Relaxed structures from a DFT study of the etch step (*Si)2(*SiF)GeF + F(g) → (*Si)2GeF2 + *SiF• (F• breaking the Ge-Si dimer bond, from the Ge side; Ge in place of the reacting Si atom) on Si(100)-(2×1), with one F on each dimer atom

They can include metastable forms and reference structures, such as a clean host or a free molecule. Learned potentials proposed many of the starting structures, and made any amorphous part.

A slab (F9GeH16Si55), relaxed in r2SCAN+rVV10 with the first 32 atoms held:
81
Lattice="10.8715 0 0 0 10.8715 0 0 0 25" pbc="T T F"
H 0.806 0.806 6.004
H 6.24 0.804 6
H 1.912 1.912 6.004
H 7.35 1.914 6
H 3.523 3.523 6.004
H 8.957 3.522 6
H 4.63 4.63 6.004
H 10.068 4.632 6
H 0.804 6.24 6
H 6.241 6.241 6.004
H 1.914 7.35 6
H 7.348 7.348 6.004
H 3.522 8.957 6
H 8.959 8.959 6.004
H 4.632 10.068 6
H 10.066 10.066 6.004
Si 0 0 6.927
Si 5.436 0 6.927
Si 2.718 2.718 6.927
Si 8.154 2.718 6.927
Si 0 5.436 6.927
Si 5.436 5.436 6.927
Si 2.718 8.154 6.927
Si 8.154 8.154 6.927
Si 4.077 1.359 8.286
Si 9.513 1.359 8.286
Si 1.359 4.077 8.286
Si 6.795 4.077 8.286
Si 4.077 6.795 8.286
Si 9.513 6.795 8.286
Si 1.359 9.513 8.286
Si 6.795 9.513 8.286
Si 8.128 0.032 9.645
Si 10.852 2.733 9.639
Si 2.708 5.449 9.647
Si 8.175 5.413 9.642
Si 0.018 8.134 9.644
Si 5.416 8.166 9.639
Si 2.738 10.848 9.642
Si 5.452 2.707 9.652
Si 1.355 1.352 10.925
Si 6.793 6.787 10.926
Si 9.507 9.517 10.92
Si 4.088 4.087 10.96
Si 6.796 1.381 11.083
Si 9.519 4.075 11.065
Si 1.362 6.792 11.062
Si 4.075 9.502 11.062
Si 8.155 8.14 12.245
Si 2.704 2.713 12.255
Si 5.458 5.45 12.299
Si 10.865 10.865 12.255
Si 5.437 10.862 12.447
Si 8.17 2.738 12.492
Si 10.864 5.435 12.463
Si 2.712 8.146 12.463
Si 9.574 1.293 13.738
Si 3.997 1.378 13.698
Si 1.385 3.997 13.729
Si 4.153 6.776 13.747
Si 9.435 6.841 13.684
Si 1.273 9.54 13.719
Si 6.872 9.464 13.705
Si 6.777 4.169 13.782
Si 2.197 0.477 14.94
Si 0.498 2.198 14.95
Si 4.965 3.13 14.935
Ge 3.247 4.898 14.949
Si 10.327 8.61 14.941
Si 8.66 10.359 14.935
Si 5.878 7.787 14.999
Si 7.155 5.817 15.49
F 8.502 5.839 16.344
F 2.608 0.083 16.433
F 5.358 2.613 16.391
F 10.757 8.244 16.434
F 5.332 8.39 16.378
F 8.249 10.748 16.432
F 0.102 2.582 16.45
F 2.778 5.329 16.57
F 6.114 5.275 16.6

A slab (F9GeH16Si55, net moment 1 μB), relaxed in r2SCAN+rVV10 with the first 32 atoms held:
81
Lattice="10.8715 0 0 0 10.8715 0 0 0 25" pbc="T T F"
H 0.806 0.806 6.004
H 6.24 0.804 6
H 1.912 1.912 6.004
H 7.35 1.914 6
H 3.523 3.523 6.004
H 8.957 3.522 6
H 4.63 4.63 6.004
H 10.068 4.632 6
H 0.804 6.24 6
H 6.241 6.241 6.004
H 1.914 7.35 6
H 7.348 7.348 6.004
H 3.522 8.957 6
H 8.959 8.959 6.004
H 4.632 10.068 6
H 10.066 10.066 6.004
Si 0 0 6.927
Si 5.436 0 6.927
Si 2.718 2.718 6.927
Si 8.154 2.718 6.927
Si 0 5.436 6.927
Si 5.436 5.436 6.927
Si 2.718 8.154 6.927
Si 8.154 8.154 6.927
Si 4.077 1.359 8.286
Si 9.513 1.359 8.286
Si 1.359 4.077 8.286
Si 6.795 4.077 8.286
Si 4.077 6.795 8.286
Si 9.513 6.795 8.286
Si 1.359 9.513 8.286
Si 6.795 9.513 8.286
Si 8.129 0.035 9.647
Si 10.85 2.733 9.64
Si 2.713 5.449 9.641
Si 8.173 5.413 9.641
Si 0.016 8.135 9.642
Si 5.416 8.166 9.64
Si 2.738 10.848 9.641
Si 5.453 2.706 9.652
Si 1.351 1.349 10.924
Si 6.786 6.779 10.927
Si 9.503 9.516 10.923
Si 4.085 4.083 10.958
Si 1.37 6.793 11.05
Si 6.797 1.383 11.089
Si 9.511 4.073 11.065
Si 4.078 9.505 11.062
Si 8.142 8.14 12.238
Si 2.704 2.708 12.25
Si 5.448 5.445 12.302
Si 10.862 10.865 12.259
Si 0.018 5.422 12.432
Si 5.441 10.86 12.449
Si 8.163 2.746 12.503
Si 2.707 8.154 12.455
Si 9.521 6.894 13.625
Si 9.566 1.291 13.74
Si 3.998 1.379 13.698
Si 1.382 3.988 13.721
Si 4.131 6.772 13.738
Si 6.868 9.452 13.712
Si 1.289 9.558 13.729
Si 6.75 4.163 13.803
Si 2.21 0.484 14.934
Si 0.496 2.192 14.946
Si 4.953 3.121 14.931
Ge 3.233 4.892 14.941
Si 10.363 8.632 14.941
Si 8.661 10.352 14.936
Si 5.84 7.784 14.997
Si 7.081 5.797 15.518
F 8.497 5.893 16.244
F 2.616 0.096 16.431
F 0.108 2.58 16.448
F 5.334 2.61 16.395
F 10.759 8.231 16.434
F 5.289 8.399 16.369
F 8.252 10.736 16.435
F 2.765 5.328 16.562
F 6.122 5.264 16.688

A slab (F9GeH16Si55), relaxed in r2SCAN+rVV10 with the first 32 atoms held:
81
Lattice="10.8715 0 0 0 10.8715 0 0 0 25" pbc="T T F"
H 0.806 0.806 6.004
H 6.24 0.804 6
H 1.912 1.912 6.004
H 7.35 1.914 6
H 3.523 3.523 6.004
H 8.957 3.522 6
H 4.63 4.63 6.004
H 10.068 4.632 6
H 0.804 6.24 6
H 6.241 6.241 6.004
H 1.914 7.35 6
H 7.348 7.348 6.004
H 3.522 8.957 6
H 8.959 8.959 6.004
H 4.632 10.068 6
H 10.066 10.066 6.004
Si 0 0 6.927
Si 5.436 0 6.927
Si 2.718 2.718 6.927
Si 8.154 2.718 6.927
Si 0 5.436 6.927
Si 5.436 5.436 6.927
Si 2.718 8.154 6.927
Si 8.154 8.154 6.927
Si 4.077 1.359 8.286
Si 9.513 1.359 8.286
Si 1.359 4.077 8.286
Si 6.795 4.077 8.286
Si 4.077 6.795 8.286
Si 9.513 6.795 8.286
Si 1.359 9.513 8.286
Si 6.795 9.513 8.286
Si 8.136 0.02 9.644
Si 5.442 2.707 9.65
Si 10.853 2.74 9.646
Si 8.176 5.419 9.636
Si 0.025 8.121 9.647
Si 5.417 8.175 9.644
Si 2.739 10.857 9.636
Si 2.699 5.449 9.651
Si 1.366 1.36 10.925
Si 6.804 6.797 10.924
Si 9.52 9.509 10.921
Si 4.058 4.072 10.962
Si 6.792 1.365 11.059
Si 9.504 4.079 11.065
Si 1.356 6.771 11.087
Si 4.079 9.525 11.06
Si 10.869 0.017 12.246
Si 2.691 2.704 12.302
Si 5.445 5.446 12.255
Si 8.162 8.16 12.256
Si 2.712 8.171 12.445
Si 5.442 0.012 12.462
Si 8.153 2.722 12.461
Si 10.849 5.414 12.498
Si 9.595 1.327 13.683
Si 6.739 4.139 13.737
Si 4.176 6.81 13.687
Si 9.447 6.861 13.745
Si 6.885 9.491 13.716
Si 1.284 9.57 13.708
Si 4.023 1.403 13.754
Si 1.34 3.95 13.783
Ge 3.245 4.971 14.909
Si 7.642 5.95 14.949
Si 5.963 7.69 14.944
Si 10.363 8.674 14.942
Si 8.7 10.428 14.934
Si 2.296 0.371 14.997
Si 4.961 3.201 14.967
Si 1.005 2.323 15.512
F 10.535 2.286 16.372
F 8.035 5.559 16.45
F 5.556 8.091 16.435
F 10.765 8.293 16.442
F 2.856 10.634 16.369
F 8.259 10.799 16.423
F 5.375 2.811 16.458
F 2.822 5.56 16.494
F 2.05 2.863 16.617

A slab (F9GeH16Si55, net moment 1 μB), relaxed in r2SCAN+rVV10 with the first 32 atoms held:
81
Lattice="10.8715 0 0 0 10.8715 0 0 0 25" pbc="T T F"
H 0.806 0.806 6.004
H 6.24 0.804 6
H 1.912 1.912 6.004
H 7.35 1.914 6
H 3.523 3.523 6.004
H 8.957 3.522 6
H 4.63 4.63 6.004
H 10.068 4.632 6
H 0.804 6.24 6
H 6.241 6.241 6.004
H 1.914 7.35 6
H 7.348 7.348 6.004
H 3.522 8.957 6
H 8.959 8.959 6.004
H 4.632 10.068 6
H 10.066 10.066 6.004
Si 0 0 6.927
Si 5.436 0 6.927
Si 2.718 2.718 6.927
Si 8.154 2.718 6.927
Si 0 5.436 6.927
Si 5.436 5.436 6.927
Si 2.718 8.154 6.927
Si 8.154 8.154 6.927
Si 4.077 1.359 8.286
Si 9.513 1.359 8.286
Si 1.359 4.077 8.286
Si 6.795 4.077 8.286
Si 4.077 6.795 8.286
Si 9.513 6.795 8.286
Si 1.359 9.513 8.286
Si 6.795 9.513 8.286
Si 8.138 0.019 9.642
Si 5.438 2.707 9.644
Si 10.854 2.74 9.643
Si 8.178 5.42 9.637
Si 0.025 8.118 9.648
Si 5.417 8.175 9.643
Si 2.74 10.857 9.636
Si 2.698 5.45 9.651
Si 1.373 1.369 10.926
Si 6.808 6.8 10.924
Si 9.522 9.509 10.923
Si 6.783 1.362 11.048
Si 4.061 4.075 10.96
Si 9.512 4.082 11.065
Si 1.355 6.769 11.092
Si 4.076 9.522 11.062
Si 0.013 0.014 12.238
Si 5.446 5.45 12.249
Si 2.7 2.71 12.304
Si 8.164 8.16 12.26
Si 8.129 2.736 12.43
Si 2.71 8.17 12.447
Si 5.445 0.005 12.455
Si 10.856 5.408 12.506
Si 9.509 1.27 13.619
Si 4.041 1.407 13.745
Si 6.742 4.148 13.73
Si 4.175 6.805 13.687
Si 9.453 6.861 13.746
Si 6.87 9.476 13.724
Si 1.288 9.577 13.715
Si 1.368 3.96 13.801
Ge 3.255 4.977 14.905
Si 7.645 5.955 14.944
Si 5.952 7.684 14.938
Si 10.362 8.677 14.94
Si 8.666 10.404 14.933
Si 2.326 0.375 14.994
Si 4.973 3.206 14.959
Si 1.065 2.342 15.529
F 10.524 2.229 16.259
F 5.385 2.814 16.45
F 8.031 5.56 16.446
F 5.549 8.077 16.433
F 10.761 8.304 16.443
F 2.886 10.631 16.363
F 8.259 10.812 16.423
F 2.84 5.56 16.497
F 2.023 2.876 16.697

A slab (F9GeH16Si55, net moment 1 μB), relaxed in r2SCAN+rVV10 with the first 32 atoms held:
81
Lattice="10.8715 0 0 0 10.8715 0 0 0 25" pbc="T T F"
H 0.806 0.806 6.004
H 6.24 0.804 6
H 1.912 1.912 6.004
H 7.35 1.914 6
H 3.523 3.523 6.004
H 8.957 3.522 6
H 4.63 4.63 6.004
H 10.068 4.632 6
H 0.804 6.24 6
H 6.241 6.241 6.004
H 1.914 7.35 6
H 7.348 7.348 6.004
H 3.522 8.957 6
H 8.959 8.959 6.004
H 4.632 10.068 6
H 10.066 10.066 6.004
Si 0 0 6.927
Si 5.436 0 6.927
Si 2.718 2.718 6.927
Si 8.154 2.718 6.927
Si 0 5.436 6.927
Si 5.436 5.436 6.927
Si 2.718 8.154 6.927
Si 8.154 8.154 6.927
Si 4.077 1.359 8.286
Si 9.513 1.359 8.286
Si 1.359 4.077 8.286
Si 6.795 4.077 8.286
Si 4.077 6.795 8.286
Si 9.513 6.795 8.286
Si 1.359 9.513 8.286
Si 6.795 9.513 8.286
Si 8.137 0.016 9.646
Si 5.458 2.696 9.642
Si 10.864 2.733 9.642
Si 8.162 5.423 9.639
Si 2.695 5.459 9.644
Si 0.02 8.134 9.648
Si 5.421 8.161 9.642
Si 2.731 10.863 9.639
Si 4.076 4.077 10.923
Si 9.514 9.511 10.942
Si 1.369 1.368 10.956
Si 9.515 4.081 11.036
Si 6.786 6.785 10.956
Si 4.072 9.51 11.036
Si 6.796 1.358 11.069
Si 1.36 6.794 11.078
Si 0.004 0.003 12.273
Si 2.744 2.74 12.283
Si 5.414 5.409 12.283
Si 8.151 8.149 12.273
Si 8.179 2.726 12.433
Si 10.845 5.435 12.447
Si 2.719 8.18 12.447
Si 5.427 10.847 12.433
Si 9.554 1.302 13.73
Si 4.01 1.368 13.71
Si 1.357 3.987 13.702
Si 6.786 4.144 13.71
Si 4.166 6.797 13.702
Si 9.465 6.858 13.744
Si 6.852 9.471 13.731
Si 1.296 9.56 13.744
Si 2.202 0.489 14.947
Si 0.48 2.197 14.941
Si 7.664 5.952 14.947
Si 5.957 7.673 14.941
Si 8.657 10.368 14.93
Si 5.472 2.681 14.983
Si 10.36 8.666 14.952
Ge 2.665 5.489 15.075
F 1.42 6.734 15.378
F 6.47 1.684 15.729
F 4.687 3.467 16.13
F 2.617 0.122 16.449
F 0.111 2.616 16.442
F 8.031 5.537 16.449
F 5.537 8.043 16.442
F 10.61 8.415 16.509
F 8.334 10.691 16.462

A slab (F9GeH16Si55, net moment 1 μB), relaxed in r2SCAN+rVV10 with the first 32 atoms held:
81
Lattice="10.8715 0 0 0 10.8715 0 0 0 25" pbc="T T F"
H 0.806 0.806 6.004
H 6.24 0.804 6
H 1.912 1.912 6.004
H 7.35 1.914 6
H 3.523 3.523 6.004
H 8.958 3.522 6
H 4.63 4.63 6.004
H 10.068 4.632 6
H 0.804 6.24 6
H 6.241 6.241 6.004
H 7.348 7.348 6.004
H 1.914 7.35 6
H 3.522 8.958 6
H 8.959 8.959 6.004
H 4.632 10.068 6
H 10.066 10.066 6.004
Si 0 0 6.927
Si 5.436 0 6.927
Si 2.718 2.718 6.927
Si 8.154 2.718 6.927
Si 0 5.436 6.927
Si 5.436 5.436 6.927
Si 2.718 8.154 6.927
Si 8.154 8.154 6.927
Si 4.077 1.359 8.286
Si 9.513 1.359 8.286
Si 1.359 4.077 8.286
Si 6.795 4.077 8.286
Si 4.077 6.795 8.286
Si 9.513 6.795 8.286
Si 1.359 9.513 8.286
Si 6.795 9.513 8.286
Si 8.136 0.019 9.648
Si 5.456 2.698 9.646
Si 10.86 2.735 9.641
Si 8.164 5.422 9.636
Si 2.697 5.457 9.646
Si 0.021 8.133 9.648
Si 5.419 8.166 9.64
Si 2.732 10.862 9.636
Si 1.366 1.364 10.945
Si 4.075 4.078 10.936
Si 6.79 6.788 10.945
Si 9.515 9.511 10.94
Si 9.509 4.082 11.038
Si 4.072 9.517 11.039
Si 6.794 1.36 11.075
Si 1.361 6.793 11.08
Si 2.736 2.722 12.279
Si 5.432 5.418 12.279
Si 8.158 8.143 12.268
Si 0.011 10.868 12.268
Si 8.174 2.728 12.442
Si 10.842 5.433 12.448
Si 2.721 8.183 12.448
Si 5.426 10.852 12.442
Si 9.564 1.303 13.718
Si 4.013 1.376 13.729
Si 1.338 3.963 13.7
Si 6.779 4.142 13.728
Si 4.192 6.816 13.7
Si 6.852 9.463 13.718
Si 9.466 6.857 13.753
Si 1.298 9.561 13.753
Si 5.137 3.018 14.937
Si 8.647 10.38 14.913
Si 2.207 0.49 14.959
Si 0.476 2.184 14.963
Ge 2.685 5.468 14.959
Si 7.665 5.947 14.958
Si 5.971 7.678 14.963
Si 10.356 8.67 14.965
F 1.507 6.649 15.53
F 5.614 2.542 16.382
F 8.242 10.784 16.409
F 2.615 0.11 16.457
F 0.078 2.602 16.453
F 3.289 4.865 16.476
F 8.046 5.537 16.456
F 5.553 8.075 16.454
F 10.619 8.408 16.516
